Relaxed crystal structures

Sr2LuWO6 (C2/m), relaxed in r2SCAN+U:
{"group": "C2/m", "cell": {"a": 9.905, "b": 5.827, "c": 5.848, "beta": 125.82}, "sites": [["Sr", "4i", 0.2484, 0, 0.7349], ["Lu", "2a", 0, 0, 0], ["W", "2d", 0, 0.5, 0.5], ["O", "4i", 0.2686, 0, 0.1885], ["O", "8j", 0.0449, 0.2587, 0.3054]]}

Na2WTcO6 (Fm-3m), relaxed in r2SCAN+U:
{"group": "Fm-3m", "cell": {"a": 7.741}, "sites": [["Na", "8c", 0.25, 0.25, 0.25], ["Tc", "4a", 0, 0, 0], ["W", "4b", 0.5, 0.5, 0.5], ["O", "24e", 0.2536, 0, 0]]}
